Relaxed structures from a DFT study of a free-standing (100) film of 6 cation layers cut from body-centred tetragonal (P42/mnm) GaN; indexed on a 5.5 × 5.5 × 3.2 Å cell, bare

They can include metastable forms, forms that only their symmetry keeps from distorting, and reference structures, such as a clean host or a free molecule. Many lattices were held, and may come from another functional. Learned potentials proposed many of the starting structures, and made any amorphous part.

A film (12 Ga and 12 N atoms), relaxed in r2SCAN+rVV10:
24
Lattice="3.1876 0 0 0 5.4695 0 0 0 28.2" pbc="T T F"
N 1.582 4.484 6.994
Ga 1.582 0.813 7.217
N 3.176 1.742 7.627
Ga 3.176 3.72 7.608
Ga 3.177 1.79 9.672
N 3.177 3.718 9.666
N 1.583 0.984 10.362
Ga 1.583 4.471 10.393
Ga 1.584 0.971 12.354
N 1.584 4.473 12.385
N 3.178 1.737 13.091
Ga 3.178 3.714 13.128
Ga 3.178 1.74 15.075
N 3.178 3.717 15.112
N 1.584 0.981 15.817
Ga 1.584 4.483 15.849
Ga 1.584 0.987 17.809
N 1.584 4.474 17.841
N 3.178 1.74 18.535
Ga 3.178 3.668 18.531
Ga 3.177 1.737 20.593
N 3.177 3.715 20.576
Ga 1.583 4.643 20.985
N 1.583 0.972 21.206
